Relaxed structures: Fm-3m Tl2PtCl6(111) on P63/mmc InGaO3(0001)

1 cell of Tl2PtCl6(111) on 4 of InGaO3(0001), with [1-10] along [11-20]; the film is strained by −3.1% and −3.1% in the plane and +2.4% along its normal. The learned potential PET-MAD placed the film on the substrate, for up to three pairs of terminations. DFT then relaxed up to 6 Å on each side of the interface, with the rest of the substrate held and the rest of the film rigid, and the same atoms of each slab alone.

The interface (24 Cl, 12 Ga, 12 In, 36 O, 4 Pt and 8 Tl atoms), relaxed in r2SCAN+rVV10:
96
Lattice="-6.643 0 0 3.3215 -5.753 0 0 0 56" pbc="T T F"
O -2.057 -3.109 7.208
O -3.718 -0.233 7.208
Ga -1.288 -4.582 7.908
Ga -2.949 -1.706 7.908
O -1.617 -4.769 9.69
O -3.278 -1.892 9.69
O 1.619 -4.818 9.772
O -0.042 -1.941 9.772
In 1.618 -2.9 10.728
In -0.043 -0.024 10.728
In 0.03 -5.734 10.884
In -1.631 -2.858 10.884
O -3.312 -3.828 11.815
O -4.972 -0.952 11.815
O -0.011 -3.84 11.891
O -1.672 -0.963 11.891
Ga -3.322 -3.835 13.809
Ga 0 -3.835 13.809
O -1.661 -2.877 13.809
O 1.661 -2.877 13.809
Ga -4.982 -0.959 13.809
Ga -1.661 -0.959 13.809
O -3.322 0 13.809
O 0 0 13.809
O -3.322 -3.835 15.764
O 0 -3.835 15.764
O -4.982 -0.959 15.764
O -1.661 -0.959 15.764
In -1.661 -2.877 16.815
In 1.661 -2.877 16.815
In -3.322 0 16.815
In 0 0 16.815
O -1.661 -4.794 17.867
O 1.661 -4.794 17.867
O -3.322 -1.918 17.867
O 0 -1.918 17.867
Ga -1.661 -4.794 19.822
Ga 1.661 -4.794 19.822
O -1.661 -2.877 19.822
O 1.661 -2.877 19.822
Ga -3.322 -1.918 19.822
Ga 0 -1.918 19.822
O -3.322 0 19.822
O 0 0 19.822
O 1.671 -4.79 21.739
O 0.009 -1.911 21.739
O -1.668 -4.799 21.817
O -3.325 -1.92 21.82
In 1.634 -2.892 22.736
In -0.022 -0.013 22.736
In 0.044 -5.73 22.916
In -1.618 -2.851 22.916
O 0.047 -3.809 23.86
O -1.601 -0.924 23.873
O -3.368 -3.851 23.951
O -5.019 -0.991 23.951
Ga -3.842 -4.137 25.685
Ga -5.504 -1.258 25.685
O -4.908 -2.833 26.334
O -3.063 -5.604 26.365
Cl -2.89 -3.58 28.748
Cl -1.314 -0.752 28.711
Cl -4.551 -0.709 28.745
Tl 0.442 -3.578 28.788
Pt -2.921 -1.681 30.084
Cl 0.397 -5.563 31.465
Cl -4.547 -2.623 31.471
Cl -1.3 -2.612 31.467
Tl -2.924 -5.518 31.579
Tl -2.933 -1.688 34.372
Cl -1.318 -4.554 34.478
Cl 2.068 -4.611 34.475
Cl 0.423 -1.647 34.48
Pt -2.932 -5.52 35.842
Cl -2.968 -3.639 37.203
Cl -4.612 -0.683 37.207
Cl -1.223 -0.733 37.202
Tl 0.383 -3.605 37.309
Tl -2.933 -5.523 40.103
Cl 0.423 -5.483 40.211
Cl -1.253 -2.694 40.207
Cl -4.639 -2.637 40.209
Pt 0.39 -3.602 41.573
Cl -1.223 -4.568 42.933
Cl 2.032 -4.519 42.938
Cl 0.353 -1.721 42.934
Tl -2.939 -1.687 43.04
Tl 0.384 -3.605 45.855
Cl -2.936 -3.566 45.993
Cl -4.57 -0.748 45.983
Cl -1.311 -0.744 45.989
Pt -2.941 -1.683 47.365
Tl -2.941 -5.519 48.664
Cl 0.374 -5.548 48.717
Cl -4.58 -2.629 48.709
Cl -1.312 -2.626 48.724

The strained slab of Fm-3m Tl2PtCl6(111) alone (24 Cl, 4 Pt and 8 Tl atoms), relaxed in r2SCAN+rVV10:
36
Lattice="-6.643 0 0 3.3215 -5.753 0 0 0 33.6" pbc="T T F"
Cl -2.934 -3.585 6.817
Cl -4.569 -0.762 6.811
Cl -1.306 -0.757 6.817
Tl 0.386 -3.619 6.917
Pt -2.938 -1.7 8.16
Cl 0.377 -5.574 9.535
Cl -4.565 -2.64 9.536
Cl -1.313 -2.635 9.54
Tl -2.939 -5.534 9.639
Tl -2.94 -1.694 12.467
Cl -1.326 -4.561 12.573
Cl 2.061 -4.617 12.57
Cl 0.416 -1.653 12.575
Pt -2.939 -5.526 13.937
Cl -2.976 -3.645 15.298
Cl -4.619 -0.69 15.302
Cl -1.231 -0.739 15.297
Tl 0.375 -3.611 15.404
Tl -2.94 -5.529 18.198
Cl 0.416 -5.489 18.306
Cl -1.261 -2.7 18.302
Cl -4.647 -2.643 18.304
Pt 0.382 -3.608 19.668
Cl -1.231 -4.574 21.028
Cl 2.024 -4.525 21.033
Cl 0.345 -1.728 21.029
Tl -2.946 -1.693 21.135
Tl 0.377 -3.611 23.95
Cl -2.943 -3.572 24.088
Cl -4.578 -0.754 24.078
Cl -1.319 -0.75 24.084
Pt -2.949 -1.689 25.46
Cl 0.366 -5.554 26.812
Tl -2.949 -5.525 26.759
Cl -4.587 -2.635 26.804
Cl -1.32 -2.632 26.82
